Relaxed crystal structures

Cs3TlF6 (Fm-3m), relaxed in PBEsol:
{"group": "Fm-3m", "cell": {"a": 9.831}, "sites": [["Cs", "8c", 0.25, 0.25, 0.25], ["Cs", "4a", 0, 0, 0], ["Tl", "4b", 0.5, 0.5, 0.5], ["F", "24e", 0.2793, 0, 0]]}

CsF (Fm-3m), relaxed in B3LYP:
{"group": "Fm-3m", "cell": {"a": 6.143}, "sites": [["Cs", "4a", 0, 0, 0], ["F", "4b", 0.5, 0.5, 0.5]]}

CsF3 (Pnnm), relaxed in r2SCAN:
{"group": "Pnnm", "cell": {"a": 6.339, "b": 6.193, "c": 5.128}, "sites": [["Cs", "2a", 0, 0, 0], ["F", "2c", 0, 0.5, 0], ["F", "4g", 0.2592, 0.4214, 0]]}

CsF3 (Pnnm), relaxed in B3LYP:
{"group": "Pnnm", "cell": {"a": 6.472, "b": 6.658, "c": 4.997}, "sites": [["Cs", "2a", 0, 0, 0], ["F", "2c", 0, 0.5, 0], ["F", "4g", 0.2425, 0.3983, 0]]}

CsF2 (I4/mmm), relaxed in r2SCAN:
{"group": "I4/mmm", "cell": {"a": 4.136, "c": 16.149}, "sites": [["Cs", "4e", 0, 0, 0.3595], ["F", "4e", 0, 0, 0.0515], ["F", "4e", 0, 0, 0.18]]}

Cs3TlF6 (R-3), relaxed in r2SCAN:
{"group": "R-3", "cell": {"a": 7.093, "c": 16.246}, "sites": [["Tl", "3a", 0, 0, 0], ["Cs", "3b", 0, 0, 0.5], ["Cs", "6c", 0, 0, 0.2414], ["F", "18f", 0.2198, 0.2718, 0.0779]]}

Na2LiTlF6 (R-3), relaxed in r2SCAN:
{"group": "R-3", "cell": {"a": 5.706, "c": 13.731}, "sites": [["Tl", "3a", 0, 0, 0], ["Li", "3b", 0, 0, 0.5], ["Na", "6c", 0, 0, 0.2847], ["F", "18f", 0.2902, 0.3565, 0.0802]]}

Cs2TlF5 (C2/m), relaxed in r2SCAN:
{"group": "C2/m", "cell": {"a": 14.718, "b": 6.435, "c": 8.096, "beta": 119.41}, "sites": [["Tl", "4i", 0.3185, 0, 0.2244], ["Cs", "4i", 0.3275, 0, 0.7197], ["Cs", "4i", 0.0274, 0, 0.7625], ["F", "4e", 0.25, 0.25, 0], ["F", "4i", 0.4422, 0, 0.1598], ["F", "4i", 0.1685, 0, 0.2096], ["F", "8j", 0.3709, 0.2463, 0.4297]]}

Cs2TlF5 (C2/m), relaxed in r2SCAN:
{"group": "C2/m", "cell": {"a": 14.647, "b": 6.427, "c": 8.749, "beta": 123.44}, "sites": [["Tl", "4i", 0.0248, 0, 0.2215], ["Cs", "4i", 0.705, 0, 0.2993], ["Cs", "4i", 0.3679, 0, 0.2471], ["F", "4g", 0, 0.2241, 0], ["F", "4i", 0.1913, 0, 0.2971], ["F", "4i", 0.8571, 0, 0.133], ["F", "8j", 0.0738, 0.2533, 0.4116]]}
